Relaxed structures from a DFT study of these cases:
- a 2-atom Pt cluster on Ag(111)
- a single Pt adatom on Ag(111)
- a 3-atom Pt cluster on Ag(111)
- a 4-atom Pt cluster on Ag(111)
- a 5-atom Pt cluster on Ag(111)
- a 6-atom Pt cluster on Ag(111)

They can include metastable forms and reference structures, such as a clean host or a free molecule. Learned potentials proposed many of the starting structures, and made any amorphous part.

A slab (Ag64Pt3), relaxed in r2SCAN+rVV10 with the first 32 atoms held:
67
Lattice="11.5315 0 0 5.7657 9.9866 0 0 0 25.6" pbc="T T F"
Ag 1.441 0.832 2
Ag 4.324 0.832 2
Ag 7.207 0.832 2
Ag 10.09 0.832 2
Ag 2.883 3.329 2
Ag 5.766 3.329 2
Ag 8.649 3.329 2
Ag 11.532 3.329 2
Ag 4.324 5.826 2
Ag 7.207 5.826 2
Ag 10.09 5.826 2
Ag 12.973 5.826 2
Ag 5.766 8.322 2
Ag 8.649 8.322 2
Ag 11.532 8.322 2
Ag 14.414 8.322 2
Ag 2.883 1.664 4.354
Ag 5.766 1.664 4.354
Ag 8.649 1.664 4.354
Ag 11.532 1.664 4.354
Ag 4.324 4.161 4.354
Ag 7.207 4.161 4.354
Ag 10.09 4.161 4.354
Ag 12.973 4.161 4.354
Ag 5.766 6.658 4.354
Ag 8.649 6.658 4.354
Ag 11.532 6.658 4.354
Ag 14.414 6.658 4.354
Ag 7.207 9.154 4.354
Ag 10.09 9.154 4.354
Ag 12.973 9.154 4.354
Ag 15.856 9.154 4.354
Ag 12.949 2.469 6.65
Ag 14.398 5.002 6.625
Ag 15.867 7.524 6.649
Ag 2.882 0.007 6.713
Ag 5.758 0.002 6.689
Ag 8.657 0.005 6.671
Ag 4.331 2.492 6.676
Ag 7.196 2.501 6.697
Ag 10.089 2.486 6.67
Ag 5.771 4.987 6.677
Ag 8.64 4.997 6.69
Ag 11.532 4.984 6.689
Ag 7.199 7.484 6.713
Ag 10.082 7.493 6.692
Ag 12.981 7.493 6.689
Ag 5.796 9.969 6.751
Ag 2.766 3.375 8.859
Ag 4.226 5.905 8.857
Ag 4.388 0.776 9.048
Ag 7.244 0.815 9.015
Ag 10.111 0.821 9.031
Ag 8.679 3.304 9.015
Ag 11.501 3.316 9.03
Ag 10.105 5.822 9.022
Ag 12.939 5.844 9.044
Ag 11.541 8.306 9.022
Ag 14.41 8.353 9.032
Ag 5.829 3.287 9.053
Ag 7.281 5.794 9.053
Ag 8.646 8.321 9.055
Ag 1.454 0.844 9.161
Ag 5.762 8.31 9.157
Pt 4.216 4.23 10.936
Pt 3.147 1.934 11.065
Pt 5.657 6.312 11.067

A slab (Ag64Pt3, net moment 1.2 μB), relaxed in r2SCAN+rVV10 with the first 32 atoms held:
67
Lattice="11.5315 0 0 5.7657 9.9866 0 0 0 25.6" pbc="T T F"
Ag 1.441 0.832 2
Ag 4.324 0.832 2
Ag 7.207 0.832 2
Ag 10.09 0.832 2
Ag 2.883 3.329 2
Ag 5.766 3.329 2
Ag 8.649 3.329 2
Ag 11.532 3.329 2
Ag 4.324 5.826 2
Ag 7.207 5.826 2
Ag 10.09 5.826 2
Ag 12.973 5.826 2
Ag 5.766 8.322 2
Ag 8.649 8.322 2
Ag 11.532 8.322 2
Ag 14.414 8.322 2
Ag 2.883 1.664 4.354
Ag 5.766 1.664 4.354
Ag 8.649 1.664 4.354
Ag 11.532 1.664 4.354
Ag 4.324 4.161 4.354
Ag 7.207 4.161 4.354
Ag 10.09 4.161 4.354
Ag 12.973 4.161 4.354
Ag 5.766 6.658 4.354
Ag 8.649 6.658 4.354
Ag 11.532 6.658 4.354
Ag 14.414 6.658 4.354
Ag 7.207 9.154 4.354
Ag 10.09 9.154 4.354
Ag 12.973 9.154 4.354
Ag 15.856 9.154 4.354
Ag 2.882 0.013 6.67
Ag 8.648 0.008 6.697
Ag 4.324 2.497 6.682
Ag 7.207 2.489 6.687
Ag 10.09 2.489 6.687
Ag 12.972 2.498 6.68
Ag 5.767 4.992 6.677
Ag 8.648 5.005 6.699
Ag 11.529 4.993 6.677
Ag 14.414 5.001 6.663
Ag 7.182 7.481 6.653
Ag 10.115 7.481 6.653
Ag 12.981 7.494 6.674
Ag 15.848 7.494 6.674
Ag 5.77 9.983 6.694
Ag 11.526 9.983 6.694
Ag 8.647 8.221 8.855
Ag 1.418 0.918 9.015
Ag 4.345 0.915 9.019
Ag 8.648 3.327 9.023
Ag 2.882 3.365 9.004
Ag 5.779 3.354 9.017
Ag 11.517 3.356 9.017
Ag 4.313 5.822 9.013
Ag 7.188 5.818 9.046
Ag 10.108 5.82 9.048
Ag 12.983 5.822 9.014
Ag 5.712 8.296 9.041
Ag 11.585 8.296 9.04
Ag 14.414 8.32 9.022
Ag 7.202 0.826 9.06
Ag 10.094 0.826 9.06
Pt 7.333 9.172 10.988
Pt 9.965 9.163 10.99
Pt 8.649 9.459 13.05

A slab (Ag64Pt3, net moment 1.5 μB), relaxed in r2SCAN+rVV10 with the first 32 atoms held:
67
Lattice="11.5315 0 0 5.7657 9.9866 0 0 0 25.6" pbc="T T F"
Ag 1.441 0.832 2
Ag 4.324 0.832 2
Ag 7.207 0.832 2
Ag 10.09 0.832 2
Ag 2.883 3.329 2
Ag 5.766 3.329 2
Ag 8.649 3.329 2
Ag 11.532 3.329 2
Ag 4.324 5.826 2
Ag 7.207 5.826 2
Ag 10.09 5.826 2
Ag 12.973 5.826 2
Ag 5.766 8.322 2
Ag 8.649 8.322 2
Ag 11.532 8.322 2
Ag 14.414 8.322 2
Ag 2.883 1.664 4.354
Ag 5.766 1.664 4.354
Ag 8.649 1.664 4.354
Ag 11.532 1.664 4.354
Ag 4.324 4.161 4.354
Ag 7.207 4.161 4.354
Ag 10.09 4.161 4.354
Ag 12.973 4.161 4.354
Ag 5.766 6.658 4.354
Ag 8.649 6.658 4.354
Ag 11.532 6.658 4.354
Ag 14.414 6.658 4.354
Ag 7.207 9.154 4.354
Ag 10.09 9.154 4.354
Ag 12.973 9.154 4.354
Ag 15.856 9.154 4.354
Ag 0.028 0.043 6.647
Ag 7.23 2.451 6.646
Ag 5.796 4.965 6.634
Ag 11.481 4.996 6.646
Ag 14.375 4.98 6.633
Ag 15.865 7.531 6.632
Ag 5.76 0.006 6.693
Ag 4.288 2.51 6.706
Ag 10.09 2.497 6.685
Ag 12.992 2.535 6.725
Ag 8.606 4.991 6.725
Ag 7.214 7.452 6.706
Ag 10.1 7.491 6.693
Ag 13.004 7.514 6.707
Ag 8.646 9.978 6.693
Ag 14.438 9.951 6.725
Ag 4.323 5.828 8.727
Ag 5.865 3.183 8.919
Ag 12.799 5.811 8.92
Ag 5.841 8.48 8.919
Ag 7.258 0.744 9.03
Ag 4.327 0.831 9.041
Ag 10.098 0.842 9.037
Ag 1.492 0.92 9.03
Ag 8.653 3.317 9.037
Ag 11.518 3.33 9.037
Ag 9.989 5.826 9.03
Ag 8.649 8.325 9.04
Ag 11.53 8.32 9.041
Ag 2.927 3.412 9.332
Ag 7.112 5.823 9.328
Ag 14.464 8.243 9.334
Pt 5.04 4.524 11.019
Pt 14.369 5.858 11.021
Pt 5.095 7.098 11.021

A slab (Ag64Pt3), relaxed in RPBE with the first 32 atoms held:
67
Lattice="11.9102 0 0 5.9551 10.3145 0 0 0 26.4407" pbc="T T F"
Ag 1.488 0.859 2.066
Ag 4.466 0.859 2.066
Ag 7.444 0.859 2.066
Ag 10.421 0.859 2.066
Ag 2.978 3.438 2.066
Ag 5.955 3.438 2.066
Ag 8.933 3.438 2.066
Ag 11.911 3.438 2.066
Ag 4.466 6.017 2.066
Ag 7.444 6.017 2.066
Ag 10.421 6.017 2.066
Ag 13.399 6.017 2.066
Ag 5.955 8.595 2.066
Ag 8.933 8.595 2.066
Ag 11.911 8.595 2.066
Ag 14.887 8.595 2.066
Ag 2.978 1.719 4.497
Ag 5.955 1.719 4.497
Ag 8.933 1.719 4.497
Ag 11.911 1.719 4.497
Ag 4.466 4.298 4.497
Ag 7.444 4.298 4.497
Ag 10.421 4.298 4.497
Ag 13.399 4.298 4.497
Ag 5.955 6.877 4.497
Ag 8.933 6.877 4.497
Ag 11.911 6.877 4.497
Ag 14.887 6.877 4.497
Ag 7.444 9.455 4.497
Ag 10.421 9.455 4.497
Ag 13.399 9.455 4.497
Ag 16.377 9.455 4.497
Ag 1.512 2.569 6.827
Ag 4.517 2.557 6.836
Ag 10.355 2.55 6.823
Ag 14.868 5.216 6.848
Ag 2.976 0.024 6.922
Ag 5.933 5.124 6.942
Ag 8.933 5.141 6.92
Ag 11.906 5.174 6.879
Ag 7.44 7.727 6.894
Ag 10.409 7.734 6.897
Ag 13.394 7.7 6.933
Ag 4.489 7.757 6.893
Ag 11.919 10.302 6.89
Ag 14.887 10.295 6.89
Ag 0.048 0.044 6.964
Ag 7.444 2.604 6.999
Ag 11.825 3.272 9.025
Ag 3.104 3.547 9.032
Ag 4.542 0.769 9.306
Ag 7.478 0.841 9.328
Ag 10.399 0.79 9.317
Ag 7.416 6.003 9.316
Ag 4.469 6.076 9.311
Ag 10.37 6.105 9.312
Ag 14.871 8.548 9.318
Ag 5.976 8.625 9.324
Ag 8.898 8.62 9.288
Ag 11.944 8.562 9.296
Ag 8.969 3.459 9.527
Ag 1.621 0.968 9.645
Ag 5.933 3.392 9.553
Ag 13.288 5.884 9.613
Pt 13.403 3.447 11.201
Pt 11.042 4.46 11.337
Pt 3.817 2.359 11.365

A slab (Ag64Pt3), relaxed in PBEsol with the first 32 atoms held:
67
Lattice="11.467 0 0 5.7335 9.9307 0 0 0 25.4569" pbc="T T F"
Ag 1.433 0.827 1.989
Ag 4.3 0.827 1.989
Ag 7.167 0.827 1.989
Ag 10.034 0.827 1.989
Ag 2.867 3.31 1.989
Ag 5.734 3.31 1.989
Ag 8.601 3.31 1.989
Ag 11.467 3.31 1.989
Ag 4.3 5.793 1.989
Ag 7.167 5.793 1.989
Ag 10.034 5.793 1.989
Ag 12.901 5.793 1.989
Ag 5.734 8.275 1.989
Ag 8.601 8.275 1.989
Ag 11.467 8.275 1.989
Ag 14.333 8.275 1.989
Ag 2.867 1.655 4.33
Ag 5.734 1.655 4.33
Ag 8.601 1.655 4.33
Ag 11.467 1.655 4.33
Ag 4.3 4.138 4.33
Ag 7.167 4.138 4.33
Ag 10.034 4.138 4.33
Ag 12.901 4.138 4.33
Ag 5.734 6.621 4.33
Ag 8.601 6.621 4.33
Ag 11.467 6.621 4.33
Ag 14.333 6.621 4.33
Ag 7.167 9.103 4.33
Ag 10.034 9.103 4.33
Ag 12.9 9.103 4.33
Ag 15.767 9.103 4.33
Ag 1.456 2.469 6.578
Ag 4.353 2.458 6.588
Ag 9.967 2.453 6.575
Ag 11.464 4.987 6.63
Ag 14.316 5.025 6.6
Ag 7.165 7.438 6.649
Ag 4.324 7.465 6.648
Ag 10.022 7.457 6.641
Ag 11.484 9.912 6.633
Ag 14.338 9.91 6.647
Ag 0.042 0.038 6.711
Ag 2.86 0.018 6.667
Ag 7.166 2.5 6.736
Ag 5.714 4.934 6.691
Ag 8.596 4.948 6.667
Ag 12.898 7.417 6.683
Ag 11.39 3.164 8.699
Ag 2.983 3.404 8.704
Ag 4.376 0.735 8.941
Ag 7.2 0.806 8.986
Ag 10.02 0.772 8.986
Ag 4.299 5.838 8.981
Ag 7.141 5.782 8.979
Ag 9.981 5.883 8.951
Ag 11.5 8.24 8.963
Ag 14.321 8.229 8.976
Ag 5.753 8.304 8.983
Ag 8.567 8.303 8.957
Ag 5.724 3.271 9.178
Ag 8.62 3.323 9.15
Ag 12.803 5.676 9.228
Ag 1.551 0.924 9.256
Pt 12.905 3.322 10.838
Pt 10.578 4.291 10.943
Pt 3.723 2.268 10.969

A slab (Ag64Pt3, net moment 1.1 μB), relaxed in RPBE with the first 32 atoms held:
67
Lattice="11.9102 0 0 5.9551 10.3145 0 0 0 26.4407" pbc="T T F"
Ag 1.488 0.859 2.066
Ag 4.466 0.859 2.066
Ag 7.444 0.859 2.066
Ag 10.421 0.859 2.066
Ag 2.978 3.438 2.066
Ag 5.955 3.438 2.066
Ag 8.933 3.438 2.066
Ag 11.911 3.438 2.066
Ag 4.466 6.017 2.066
Ag 7.444 6.017 2.066
Ag 10.421 6.017 2.066
Ag 13.399 6.017 2.066
Ag 5.955 8.595 2.066
Ag 8.933 8.595 2.066
Ag 11.911 8.595 2.066
Ag 14.887 8.595 2.066
Ag 2.978 1.719 4.497
Ag 5.955 1.719 4.497
Ag 8.933 1.719 4.497
Ag 11.911 1.719 4.497
Ag 4.466 4.298 4.497
Ag 7.444 4.298 4.497
Ag 10.421 4.298 4.497
Ag 13.399 4.298 4.497
Ag 5.955 6.877 4.497
Ag 8.933 6.877 4.497
Ag 11.911 6.877 4.497
Ag 14.887 6.877 4.497
Ag 7.444 9.455 4.497
Ag 10.421 9.455 4.497
Ag 13.399 9.455 4.497
Ag 16.377 9.455 4.497
Ag 2.977 0.009 6.884
Ag 8.933 0.007 6.904
Ag 1.489 2.572 6.893
Ag 4.466 2.572 6.894
Ag 7.443 2.568 6.892
Ag 10.423 2.568 6.892
Ag 5.955 5.158 6.88
Ag 8.933 5.167 6.902
Ag 11.91 5.158 6.88
Ag 14.888 5.168 6.868
Ag 7.426 7.731 6.872
Ag 10.44 7.731 6.872
Ag 13.398 7.745 6.893
Ag 16.377 7.745 6.893
Ag 5.963 10.308 6.906
Ag 11.902 10.308 6.906
Ag 8.932 8.489 9.167
Ag 1.459 0.942 9.315
Ag 4.496 0.94 9.316
Ag 7.44 0.851 9.337
Ag 10.425 0.851 9.337
Ag 8.933 3.43 9.3
Ag 2.978 3.478 9.276
Ag 5.967 3.464 9.291
Ag 11.898 3.465 9.291
Ag 4.457 6.016 9.291
Ag 7.424 5.998 9.31
Ag 10.441 5.999 9.311
Ag 13.409 6.016 9.291
Ag 14.888 8.591 9.299
Ag 5.922 8.578 9.366
Ag 11.944 8.578 9.365
Pt 7.602 9.495 11.344
Pt 10.263 9.49 11.344
Pt 8.933 9.595 13.464

A slab (Ag64Pt3, net moment 0.8 μB), relaxed in PBEsol with the first 32 atoms held:
67
Lattice="11.467 0 0 5.7335 9.9307 0 0 0 25.4569" pbc="T T F"
Ag 1.433 0.827 1.989
Ag 4.3 0.827 1.989
Ag 7.167 0.827 1.989
Ag 10.034 0.827 1.989
Ag 2.867 3.31 1.989
Ag 5.734 3.31 1.989
Ag 8.601 3.31 1.989
Ag 11.467 3.31 1.989
Ag 4.3 5.793 1.989
Ag 7.167 5.793 1.989
Ag 10.034 5.793 1.989
Ag 12.901 5.793 1.989
Ag 5.734 8.275 1.989
Ag 8.601 8.275 1.989
Ag 11.467 8.275 1.989
Ag 14.333 8.275 1.989
Ag 2.867 1.655 4.33
Ag 5.734 1.655 4.33
Ag 8.601 1.655 4.33
Ag 11.467 1.655 4.33
Ag 4.3 4.138 4.33
Ag 7.167 4.138 4.33
Ag 10.034 4.138 4.33
Ag 12.901 4.138 4.33
Ag 5.734 6.621 4.33
Ag 8.601 6.621 4.33
Ag 11.467 6.621 4.33
Ag 14.333 6.621 4.33
Ag 7.167 9.103 4.33
Ag 10.034 9.103 4.33
Ag 12.9 9.103 4.33
Ag 15.767 9.103 4.33
Ag 2.867 0.011 6.633
Ag 1.434 2.482 6.638
Ag 4.301 2.482 6.638
Ag 7.166 2.473 6.645
Ag 10.035 2.473 6.645
Ag 5.734 4.964 6.634
Ag 11.467 4.964 6.634
Ag 14.334 4.975 6.622
Ag 7.145 7.44 6.618
Ag 10.056 7.441 6.618
Ag 12.905 7.455 6.639
Ag 15.763 7.455 6.639
Ag 8.601 0.007 6.656
Ag 8.601 4.974 6.652
Ag 5.739 9.925 6.658
Ag 11.461 9.925 6.657
Ag 8.6 8.178 8.816
Ag 2.867 3.345 8.939
Ag 4.292 5.791 8.95
Ag 12.91 5.791 8.95
Ag 7.161 0.82 8.998
Ag 10.04 0.82 8.999
Ag 1.414 0.908 8.962
Ag 4.32 0.907 8.963
Ag 5.746 3.333 8.953
Ag 8.601 3.304 8.957
Ag 11.455 3.333 8.953
Ag 7.15 5.781 8.971
Ag 10.051 5.781 8.971
Ag 5.69 8.255 9.006
Ag 11.511 8.255 9.005
Ag 14.334 8.273 8.963
Pt 7.302 9.13 10.943
Pt 9.9 9.128 10.942
Pt 8.601 9.216 13.024

A slab (Ag64Pt4, net moment 1.1 μB), relaxed in r2SCAN+rVV10 with the first 32 atoms held:
68
Lattice="11.5315 0 0 5.7657 9.9866 0 0 0 25.6" pbc="T T F"
Ag 1.441 0.832 2
Ag 4.324 0.832 2
Ag 7.207 0.832 2
Ag 10.09 0.832 2
Ag 2.883 3.329 2
Ag 5.766 3.329 2
Ag 8.649 3.329 2
Ag 11.532 3.329 2
Ag 4.324 5.826 2
Ag 7.207 5.826 2
Ag 10.09 5.826 2
Ag 12.973 5.826 2
Ag 5.766 8.322 2
Ag 8.649 8.322 2
Ag 11.532 8.322 2
Ag 14.414 8.322 2
Ag 2.883 1.664 4.354
Ag 5.766 1.664 4.354
Ag 8.649 1.664 4.354
Ag 11.532 1.664 4.354
Ag 4.324 4.161 4.354
Ag 7.207 4.161 4.354
Ag 10.09 4.161 4.354
Ag 12.973 4.161 4.354
Ag 5.766 6.658 4.354
Ag 8.649 6.658 4.354
Ag 11.532 6.658 4.354
Ag 14.414 6.658 4.354
Ag 7.207 9.154 4.354
Ag 10.09 9.154 4.354
Ag 12.973 9.154 4.354
Ag 15.856 9.154 4.354
Ag 10.089 2.537 6.646
Ag 5.773 9.966 6.6
Ag 8.726 9.968 6.61
Ag 14.368 9.966 6.629
Ag 4.311 2.486 6.714
Ag 7.204 2.466 6.717
Ag 12.954 2.537 6.674
Ag 2.89 4.992 6.704
Ag 5.765 4.982 6.7
Ag 8.621 5.027 6.659
Ag 11.514 4.962 6.735
Ag 4.347 7.5 6.706
Ag 7.186 7.533 6.747
Ag 10.093 7.483 6.695
Ag 12.955 7.462 6.658
Ag 5.792 0.022 6.786
Ag 1.534 0.737 8.742
Ag 10.074 0.817 8.735
Ag 14.332 8.226 8.948
Ag 8.591 3.457 8.951
Ag 4.328 5.839 9.041
Ag 10.087 5.824 9.05
Ag 12.928 5.783 9.03
Ag 7.168 5.886 9.037
Ag 11.527 8.316 9.048
Ag 5.763 3.316 9.056
Ag 2.881 3.378 9.057
Ag 8.67 8.306 9.064
Ag 4.372 0.821 9.156
Ag 11.507 3.268 9.336
Ag 5.718 8.368 9.322
Ag 7.303 0.835 9.37
Pt 11.672 0.889 10.98
Pt 2.537 1.638 11.05
Pt 9.378 2.066 11.054
Pt 15.252 9.494 11.085

A slab (Ag64Pt4, net moment 2.4 μB), relaxed in r2SCAN+rVV10 with the first 32 atoms held:
68
Lattice="11.5315 0 0 5.7657 9.9866 0 0 0 25.6" pbc="T T F"
Ag 1.441 0.832 2
Ag 4.324 0.832 2
Ag 7.207 0.832 2
Ag 10.09 0.832 2
Ag 2.883 3.329 2
Ag 5.766 3.329 2
Ag 8.649 3.329 2
Ag 11.532 3.329 2
Ag 4.324 5.826 2
Ag 7.207 5.826 2
Ag 10.09 5.826 2
Ag 12.973 5.826 2
Ag 5.766 8.322 2
Ag 8.649 8.322 2
Ag 11.532 8.322 2
Ag 14.414 8.322 2
Ag 2.883 1.664 4.354
Ag 5.766 1.664 4.354
Ag 8.649 1.664 4.354
Ag 11.532 1.664 4.354
Ag 4.324 4.161 4.354
Ag 7.207 4.161 4.354
Ag 10.09 4.161 4.354
Ag 12.973 4.161 4.354
Ag 5.766 6.658 4.354
Ag 8.649 6.658 4.354
Ag 11.532 6.658 4.354
Ag 14.414 6.658 4.354
Ag 7.207 9.154 4.354
Ag 10.09 9.154 4.354
Ag 12.973 9.154 4.354
Ag 15.856 9.154 4.354
Ag 8.618 4.976 6.644
Ag 11.561 4.975 6.644
Ag 10.09 7.524 6.644
Ag 2.876 0.002 6.682
Ag 5.771 0.002 6.682
Ag 1.44 2.49 6.682
Ag 4.324 2.496 6.661
Ag 7.208 2.49 6.682
Ag 10.09 2.501 6.697
Ag 2.888 4.997 6.682
Ag 5.76 4.997 6.682
Ag 7.211 7.487 6.697
Ag 12.968 7.487 6.697
Ag 15.855 7.497 6.707
Ag 14.42 9.982 6.707
Ag 17.29 9.982 6.707
Ag 10.09 5.825 8.781
Ag 1.445 0.834 9.034
Ag 7.202 0.835 9.034
Ag 4.324 0.853 9.011
Ag 2.9 3.318 9.011
Ag 5.747 3.318 9.011
Ag 8.6 3.28 9.041
Ag 11.579 3.279 9.041
Ag 4.324 5.819 9.034
Ag 7.14 5.808 9.042
Ag 13.039 5.807 9.041
Ag 8.629 8.388 9.041
Ag 11.549 8.388 9.042
Ag 10.089 0.84 9.079
Ag 5.772 8.317 9.079
Ag 14.406 8.317 9.08
Pt 10.089 4.264 11.04
Pt 8.738 6.606 11.04
Pt 11.442 6.605 11.04
Pt 10.09 5.825 13.029

A slab (Ag64Pt4, net moment 3.1 μB), relaxed in r2SCAN+rVV10 with the first 32 atoms held:
68
Lattice="11.5315 0 0 5.7657 9.9866 0 0 0 25.6" pbc="T T F"
Ag 1.441 0.832 2
Ag 4.324 0.832 2
Ag 7.207 0.832 2
Ag 10.09 0.832 2
Ag 2.883 3.329 2
Ag 5.766 3.329 2
Ag 8.649 3.329 2
Ag 11.532 3.329 2
Ag 4.324 5.826 2
Ag 7.207 5.826 2
Ag 10.09 5.826 2
Ag 12.973 5.826 2
Ag 5.766 8.322 2
Ag 8.649 8.322 2
Ag 11.532 8.322 2
Ag 14.414 8.322 2
Ag 2.883 1.664 4.354
Ag 5.766 1.664 4.354
Ag 8.649 1.664 4.354
Ag 11.532 1.664 4.354
Ag 4.324 4.161 4.354
Ag 7.207 4.161 4.354
Ag 10.09 4.161 4.354
Ag 12.973 4.161 4.354
Ag 5.766 6.658 4.354
Ag 8.649 6.658 4.354
Ag 11.532 6.658 4.354
Ag 14.414 6.658 4.354
Ag 7.207 9.154 4.354
Ag 10.09 9.154 4.354
Ag 12.973 9.154 4.354
Ag 15.856 9.154 4.354
Ag 0.001 -0.001 6.688
Ag 2.882 -0.001 6.688
Ag 1.442 2.498 6.69
Ag 4.311 2.484 6.668
Ag 7.207 2.497 6.659
Ag 10.104 2.484 6.668
Ag 2.89 4.989 6.699
Ag 5.77 5.011 6.668
Ag 8.645 5.011 6.668
Ag 11.524 4.989 6.699
Ag 4.324 7.489 6.69
Ag 7.207 7.491 6.688
Ag 10.091 7.489 6.69
Ag 12.973 7.499 6.699
Ag 11.514 9.981 6.668
Ag 14.432 9.981 6.668
Ag 7.207 0.724 8.912
Ag 5.672 3.383 8.912
Ag 8.743 3.383 8.912
Ag 1.442 0.825 9.029
Ag 12.973 5.825 9.03
Ag 5.772 8.326 9.029
Ag 8.642 8.326 9.029
Ag 4.291 0.813 9.077
Ag 10.123 0.813 9.077
Ag 2.862 3.319 9.051
Ag 11.552 3.319 9.051
Ag 4.322 5.848 9.051
Ag 10.092 5.848 9.051
Ag 7.207 5.864 9.077
Ag 11.513 8.309 9.051
Ag 14.433 8.309 9.051
Pt 5.889 1.735 11.076
Pt 8.526 1.735 11.076
Pt 7.207 4.019 11.076
Pt 7.208 2.497 13.116

A slab (Ag64Pt4, net moment 1.5 μB), relaxed in r2SCAN+rVV10 with the first 32 atoms held:
68
Lattice="11.5315 0 0 5.7657 9.9866 0 0 0 25.6" pbc="T T F"
Ag 1.441 0.832 2
Ag 4.324 0.832 2
Ag 7.207 0.832 2
Ag 10.09 0.832 2
Ag 2.883 3.329 2
Ag 5.766 3.329 2
Ag 8.649 3.329 2
Ag 11.532 3.329 2
Ag 4.324 5.826 2
Ag 7.207 5.826 2
Ag 10.09 5.826 2
Ag 12.973 5.826 2
Ag 5.766 8.322 2
Ag 8.649 8.322 2
Ag 11.532 8.322 2
Ag 14.414 8.322 2
Ag 2.883 1.664 4.354
Ag 5.766 1.664 4.354
Ag 8.649 1.664 4.354
Ag 11.532 1.664 4.354
Ag 4.324 4.161 4.354
Ag 7.207 4.161 4.354
Ag 10.09 4.161 4.354
Ag 12.973 4.161 4.354
Ag 5.766 6.658 4.354
Ag 8.649 6.658 4.354
Ag 11.532 6.658 4.354
Ag 14.414 6.658 4.354
Ag 7.207 9.154 4.354
Ag 10.09 9.154 4.354
Ag 12.973 9.154 4.354
Ag 15.856 9.154 4.354
Ag 2.901 0.045 6.649
Ag 4.353 2.555 6.641
Ag 7.161 7.47 6.613
Ag 10.126 7.452 6.621
Ag 0.026 0.019 6.707
Ag 8.651 0.002 6.692
Ag 1.452 2.466 6.732
Ag 7.205 2.489 6.69
Ag 10.082 2.5 6.687
Ag 11.552 4.946 6.661
Ag 8.614 5.003 6.721
Ag 14.413 4.994 6.691
Ag 12.938 7.49 6.739
Ag 15.804 7.491 6.66
Ag 11.546 9.955 6.71
Ag 5.79 5.024 6.755
Ag 8.627 8.268 8.705
Pt 4.397 0.99 8.873
Ag 10.19 5.705 8.939
Ag 5.623 8.286 8.927
Ag 10.124 0.803 9.021
Ag 2.905 3.314 9.046
Ag 8.644 3.359 9.035
Ag 12.989 5.8 9.047
Ag 7.154 0.819 9.072
Ag 11.571 3.247 9.056
Ag 5.799 3.375 9.066
Ag 4.313 5.815 9.054
Ag 14.333 8.328 9.057
Ag 1.513 0.757 9.26
Ag 11.441 8.319 9.257
Ag 7.239 5.889 9.379
Pt 9.45 9.629 10.903
Pt 9.382 7.056 11.05
Pt 7.191 8.403 11.038
Ag 8.703 1.658 11.151

A slab (Ag64Pt4, net moment 0.6 μB), relaxed in RPBE with the first 32 atoms held:
68
Lattice="11.9102 0 0 5.9551 10.3145 0 0 0 26.4407" pbc="T T F"
Ag 1.488 0.859 2.066
Ag 4.466 0.859 2.066
Ag 7.444 0.859 2.066
Ag 10.421 0.859 2.066
Ag 2.978 3.438 2.066
Ag 5.955 3.438 2.066
Ag 8.933 3.438 2.066
Ag 11.911 3.438 2.066
Ag 4.466 6.017 2.066
Ag 7.444 6.017 2.066
Ag 10.421 6.017 2.066
Ag 13.399 6.017 2.066
Ag 5.955 8.595 2.066
Ag 8.933 8.595 2.066
Ag 11.911 8.595 2.066
Ag 14.887 8.595 2.066
Ag 2.978 1.719 4.497
Ag 5.955 1.719 4.497
Ag 8.933 1.719 4.497
Ag 11.911 1.719 4.497
Ag 4.466 4.298 4.497
Ag 7.444 4.298 4.497
Ag 10.421 4.298 4.497
Ag 13.399 4.298 4.497
Ag 5.955 6.877 4.497
Ag 8.933 6.877 4.497
Ag 11.911 6.877 4.497
Ag 14.887 6.877 4.497
Ag 7.444 9.455 4.497
Ag 10.421 9.455 4.497
Ag 13.399 9.455 4.497
Ag 16.377 9.455 4.497
Ag 5.966 10.296 6.811
Ag 9.009 10.297 6.821
Ag 14.842 10.294 6.84
Ag 4.45 2.567 6.929
Ag 7.448 2.551 6.928
Ag 10.422 2.615 6.856
Ag 13.38 2.613 6.886
Ag 2.984 5.146 6.918
Ag 5.954 5.148 6.904
Ag 11.895 5.121 6.941
Ag 8.907 5.187 6.871
Ag 10.43 7.729 6.896
Ag 13.39 7.715 6.876
Ag 4.484 7.75 6.918
Ag 5.979 0.035 7.009
Ag 7.419 7.781 6.951
Ag 1.589 0.752 9.027
Ag 10.409 0.842 9.009
Ag 8.876 3.572 9.249
Ag 5.956 3.424 9.325
Ag 4.47 6.028 9.314
Ag 10.423 6.017 9.324
Ag 13.354 5.976 9.302
Ag 7.403 6.079 9.308
Ag 14.81 8.503 9.256
Ag 8.962 8.567 9.325
Ag 11.908 8.597 9.325
Ag 2.97 3.482 9.362
Ag 4.493 0.856 9.48
Ag 5.902 8.645 9.644
Ag 7.565 0.87 9.709
Ag 11.871 3.378 9.676
Pt 12.046 0.949 11.291
Pt 2.563 1.708 11.395
Pt 9.695 2.114 11.369
Pt 15.81 9.817 11.413
